Relaxed surfaces of RuB (P-6m2)

Miller indices refer to the conventional cell with roughly a = 2.9 Å, c = 2.9 Å. A slab's termination, or an adsorbate's site, needn't be the most stable one. Unless it was free, the lattice is the bulk crystal's, which may come from another functional.

A (10-10) slab (6 B and 6 Ru atoms), relaxed in r2SCAN with the first 4 atoms held:
12
Lattice="2.8445 0 0 0 2.857 0 0 0 27.6157" pbc="T T F"
Ru 0 0 12.158
B 1.422 1.428 12.983
Ru 0 1.428 14.633
B 1.422 0 15.457
Ru 0 0 7.315
B 1.422 1.428 7.97
Ru 0 1.428 9.689
B 1.422 0 10.506
Ru 0 0 17.115
B 1.422 1.428 17.923
Ru 0 1.428 19.632
B 1.422 0 20.273

A (11-21) slab (24 B and 24 Ru atoms), relaxed in r2SCAN:
48
Lattice="4.9484 0 0 0 6.3661 0 0 0 29.7386" pbc="T T F"
Ru 2.498 0.697 7.946
Ru 4.904 3.827 7.958
B 4.061 5.733 8.203
B 0.863 5.796 8.312
B 3.309 2.598 8.485
Ru 4.931 1.234 9.143
Ru 2.459 4.469 9.134
B 0.788 3.187 9.697
B 3.245 0.055 9.774
Ru 2.427 1.941 10.404
Ru 4.918 5.087 10.402
B 0.765 0.65 11.038
B 3.248 3.843 11.038
Ru 4.905 2.562 11.68
Ru 2.423 5.753 11.682
B 3.253 1.3 12.312
B 0.772 4.47 12.312
Ru 4.901 0.019 12.956
Ru 2.429 3.21 12.956
B 0.777 1.932 13.589
B 3.253 5.119 13.591
Ru 2.43 0.664 14.23
Ru 4.902 3.843 14.23
B 3.253 2.577 14.87
B 0.779 5.756 14.869
Ru 4.904 1.303 15.509
Ru 2.428 4.49 15.508
B 3.251 0.035 16.149
B 0.779 3.215 16.147
Ru 2.427 1.949 16.783
Ru 4.903 5.124 16.782
B 0.779 0.668 17.427
B 3.246 3.864 17.427
Ru 4.898 2.581 18.057
Ru 2.431 5.772 18.059
B 3.239 1.317 18.701
B 0.773 4.491 18.7
Ru 4.901 0.027 19.335
Ru 2.443 3.247 19.337
B 0.771 1.913 19.965
B 3.262 5.147 20.041
Ru 2.456 0.734 20.595
Ru 4.933 3.865 20.605
B 0.835 5.736 21.253
B 3.337 2.537 21.427
B 1.587 2.601 21.535
Ru 0.024 1.271 21.793
Ru 2.429 4.506 21.78

A (11-22) slab (15 B and 15 Ru atoms), relaxed in r2SCAN:
30
Lattice="4.0316 0 0 0 4.9484 0 0 0 28.5304" pbc="T T F"
Ru 3.931 4.887 7.349
B 1.055 3.319 7.849
B 1.058 1.588 7.931
Ru 3.03 2.493 8.288
B 3.965 0.753 9.216
Ru 1.991 4.906 9.209
Ru 1.013 2.413 10.237
B 3.014 3.224 10.233
B 1.983 0.753 11.227
Ru 4.003 4.875 11.241
B 0.987 3.225 12.247
Ru 3.006 2.404 12.255
B 4.001 0.755 13.254
Ru 1.986 4.881 13.257
Ru 0.977 2.404 14.265
B 2.993 3.231 14.265
B 1.984 0.755 15.276
Ru 4 4.881 15.274
Ru 2.979 2.404 16.275
B 0.967 3.225 16.283
B 4.003 0.753 17.303
Ru 1.982 4.875 17.29
Ru 0.942 2.413 18.293
B 2.972 3.224 18.297
B 2.021 0.753 19.314
Ru 3.995 4.906 19.322
Ru 2.956 2.493 20.242
B 0.896 1.588 20.599
B 0.899 3.319 20.681
Ru 2.055 4.887 21.181

A (11-20) slab (11 B and 11 Ru atoms), relaxed in r2SCAN:
22
Lattice="2.8445 0 0 0 4.9484 0 0 0 28.7048" pbc="T T F"
Ru 0 4.901 7.243
B 1.422 3.492 7.488
B 1.422 0.8 8.566
Ru 0 2.453 8.66
B 1.422 3.297 10.092
Ru 0 4.94 10.055
B 1.422 0.802 11.484
Ru 0 2.458 11.51
B 1.422 3.284 12.927
Ru 0 4.933 12.919
B 1.422 0.803 14.352
Ru 0 2.457 14.352
B 1.422 3.284 15.778
Ru 0 4.933 15.786
B 1.422 0.802 17.221
Ru 0 2.458 17.195
B 1.422 3.297 18.613
Ru 0 4.94 18.65
Ru 0 2.453 20.044
B 1.422 0.8 20.139
B 1.422 3.492 21.217
Ru 0 4.901 21.462

A (10-11) slab (16 B and 16 Ru atoms), relaxed in r2SCAN with the first 12 atoms held:
32
Lattice="4.0316 0 0 2.007 5.3432 0 0 0 29.3545" pbc="T T F"
B 2.993 1.134 12.81
B 1.981 3.806 12.81
Ru 0.977 0.37 13.122
Ru 3.996 3.042 13.122
B 0.968 1.894 14.677
B 3.988 4.566 14.677
Ru 2.984 1.131 14.988
Ru 1.972 3.802 14.988
B 2.975 2.655 16.544
B 5.995 5.327 16.544
Ru 0.96 1.891 16.855
Ru 3.979 4.563 16.855
B 2.943 4.287 7.319
Ru 1.918 0.762 7.6
Ru 5.105 3.436 7.565
B 4.997 4.976 8.981
B 1.93 2.25 9.069
Ru 3.997 1.506 9.403
Ru 2.999 4.19 9.419
B 0.972 0.387 10.937
B 4.003 3.024 10.931
Ru 1.987 2.286 11.26
Ru 5.007 4.95 11.252
B 1.98 0.744 18.436
B 4.996 3.427 18.421
Ru 2.969 2.654 18.688
Ru 6 5.324 18.734
B 4.043 1.476 20.406
Ru 1.994 0.796 20.502
Ru 4.978 3.384 20.494
B 2.975 4.284 20.467
B 2.954 2.682 20.996

A (21-31) slab (15 B and 15 Ru atoms), relaxed in r2SCAN with the first 10 atoms held:
30
Lattice="4.0316 0 0 -1.0299 5.614 0 0 0 27.0054" pbc="T T F"
B 0.986 3.07 11.652
Ru 0.977 5.243 11.8
B 2.993 4.879 12.54
Ru -0.018 1.438 12.688
B 1.998 1.075 13.429
Ru 1.989 3.247 13.577
B -0.026 2.884 14.317
Ru -0.035 5.057 14.465
B 1.981 4.693 15.205
Ru 3.002 1.252 15.353
Ru 1.957 1.849 7.485
B -0.09 1.442 7.835
B 1.039 0.132 8.138
Ru -0.025 3.647 8.3
B 1.999 3.299 8.928
Ru 2.026 5.486 9.067
B -0.026 5.057 9.901
Ru 1.007 1.637 10.032
B 3.018 1.246 10.755
Ru 3.001 3.437 10.914
B 0.984 0.897 16.091
Ru 0.977 3.071 16.233
B 2.996 2.696 16.986
Ru 2.996 4.879 17.12
B 0.974 4.518 17.928
Ru 1.97 1.076 18.013
B -0.034 0.727 18.694
Ru -0.06 2.846 18.879
B 1.99 2.698 19.441
Ru 1.976 4.657 19.683

A (20-21) slab (28 B and 28 Ru atoms), relaxed in r2SCAN with the first 24 atoms held:
56
Lattice="5.7139 0 0 1.4285 6.2038 0 0 0 29.357" pbc="T T F"
Ru 1.428 4.23 11.748
Ru 4.285 4.23 11.748
B 2.857 2.597 11.937
B 5.714 2.597 11.937
Ru 2.857 0.635 12.882
Ru 5.714 0.635 12.882
B 2.857 5.206 13.071
B 5.714 5.206 13.071
Ru 2.857 3.244 14.017
Ru 5.714 3.244 14.017
B 1.428 1.61 14.206
B 4.285 1.61 14.206
Ru 2.857 5.852 15.151
Ru 5.714 5.852 15.151
B 1.428 4.219 15.34
B 4.285 4.219 15.34
Ru 1.428 2.257 16.286
Ru 4.285 2.257 16.286
B 2.857 0.624 16.475
B 5.714 0.624 16.475
Ru 1.428 4.865 17.42
Ru 4.285 4.865 17.42
B 2.857 3.232 17.609
B 5.714 3.232 17.609
Ru 1.461 6.141 7.298
Ru 4.267 6.134 7.303
B 5.82 4.587 7.416
B 4.163 4.196 7.922
Ru 5.723 2.675 8.331
B 4.296 0.998 8.355
Ru 2.885 2.611 8.379
B 1.416 0.939 8.488
Ru 2.867 5.222 9.487
Ru 5.735 5.233 9.512
B 1.454 3.575 9.652
B 4.296 3.551 9.697
Ru 1.427 1.625 10.609
Ru 4.281 1.617 10.616
B 0.003 0.009 10.814
B 4.272 6.198 10.804
Ru 2.857 1.265 18.56
Ru 5.714 1.266 18.559
B 2.857 5.846 18.766
B 5.714 5.846 18.767
Ru 2.858 3.895 19.661
Ru 5.713 3.895 19.66
B 1.428 2.24 19.883
B 4.286 2.238 19.884
Ru 1.43 0.223 20.856
Ru 4.285 0.22 20.857
B 1.429 4.837 21.019
B 4.285 4.836 21.028
Ru 1.428 2.869 21.837
Ru 4.286 2.868 21.837
B 2.857 1.445 21.915
B 5.714 1.444 21.912

A (21-30) slab (15 B and 15 Ru atoms), relaxed in r2SCAN with the first 10 atoms held:
30
Lattice="2.8445 0 0 0 7.5588 0 0 0 27.8239" pbc="T T F"
Ru 0 5.939 11.886
B 1.422 4.319 12.198
Ru 0 1.08 12.821
B 1.422 7.019 13.133
Ru 0 3.779 13.756
B 1.422 2.16 14.068
Ru 0 6.479 14.691
B 1.422 4.859 15.003
Ru 0 1.62 15.626
B 1.422 0 15.938
Ru 0 0.043 7.268
B 1.422 6.27 7.804
Ru 0 2.686 8.197
B 1.422 1.139 8.434
Ru 0 5.381 9.088
B 1.422 3.728 9.34
Ru 0 0.546 10.021
B 1.422 6.49 10.329
Ru 0 3.248 10.952
B 1.422 1.623 11.264
Ru 0 4.318 16.556
B 1.422 2.703 16.867
Ru 0 7.035 17.499
B 1.422 5.415 17.783
Ru 0 2.149 18.443
B 1.422 0.519 18.824
Ru 0 4.847 19.377
B 1.422 3.295 19.468
Ru 0 7.509 20.298
B 1.422 6.094 20.38

A (30-31) slab (15 B and 15 Ru atoms), relaxed in r2SCAN with the first 12 atoms held:
30
Lattice="2.857 0 0 1.4285 8.885 0 0 0 25.9056" pbc="T T F"
B 2.857 0.447 10.774
Ru 1.428 4.775 11.171
B 2.857 3.179 11.567
Ru 1.428 7.507 11.963
B 2.857 5.911 12.359
Ru 2.857 1.354 12.755
B 2.857 8.643 13.151
Ru 2.857 4.086 13.547
B 1.428 2.49 13.943
Ru 2.857 6.818 14.339
B 1.428 5.222 14.735
Ru 1.428 0.665 15.131
Ru 1.428 8.755 7.276
B 2.857 7.274 7.74
Ru 2.857 2.673 8.112
B 1.428 1.081 8.343
Ru 2.857 5.466 8.803
B 1.428 3.886 9.089
Ru 2.857 8.187 9.636
B 1.428 6.572 9.98
Ru 1.428 2.035 10.385
B 1.428 7.958 15.549
Ru 1.428 3.42 15.893
B 2.857 1.792 16.309
Ru 1.428 6.084 16.744
B 2.857 4.5 17.162
Ru 1.428 8.797 17.547
B 2.857 7.297 17.677
Ru 2.857 2.639 18.168
B 1.428 1.261 18.514

A (10-10) slab (24 B and 24 Ru atoms), relaxed in r2SCAN with the first 20 atoms held:
48
Lattice="4.0316 0 0 0.0352 8.0631 0 0 0 29.2652" pbc="T T F"
B 2.016 0 12.158
B 0.009 2.016 12.158
B 2.033 4.032 12.158
B 0.026 6.047 12.158
Ru 1.012 1.008 13.808
Ru 3.037 3.024 13.808
Ru 1.03 5.039 13.808
Ru 3.054 7.055 13.808
B 3.028 1.008 14.633
B 1.021 3.024 14.633
B 3.046 5.039 14.633
B 1.039 7.055 14.633
Ru 0 0 16.282
Ru 2.025 2.016 16.282
Ru 0.018 4.032 16.282
Ru 2.042 6.047 16.282
B 2.016 0 17.107
B 0.009 2.016 17.107
B 2.033 4.032 17.107
B 0.026 6.047 17.107
B 3.046 5.039 8.02
Ru 1.029 5.039 8.829
Ru 3.056 3.075 8.917
Ru 3.033 7.003 8.918
Ru 1.011 1.007 8.974
B 3.027 1.007 9.598
B 1.035 3.043 9.599
B 1.024 7.035 9.599
B 3.045 5.038 9.789
Ru 2.026 2.017 11.331
Ru 0.026 4.029 11.35
Ru 2.034 6.049 11.349
Ru 4.065 8.061 11.331
Ru 1.011 1.01 18.746
Ru 3.037 3.02 18.747
Ru 1.028 5.042 18.747
Ru 3.055 7.053 18.745
B 3.022 0.998 19.583
B 1.055 3.055 19.612
B 3.01 5.006 19.612
B 1.044 7.064 19.582
Ru 2.05 1.995 21.212
Ru 4.048 4.032 21.159
Ru 2.018 6.067 21.211
Ru 0.036 8.062 21.245
B 2.017 -0.001 21.694
B 4.037 2.109 21.797
B 0.031 5.954 21.798
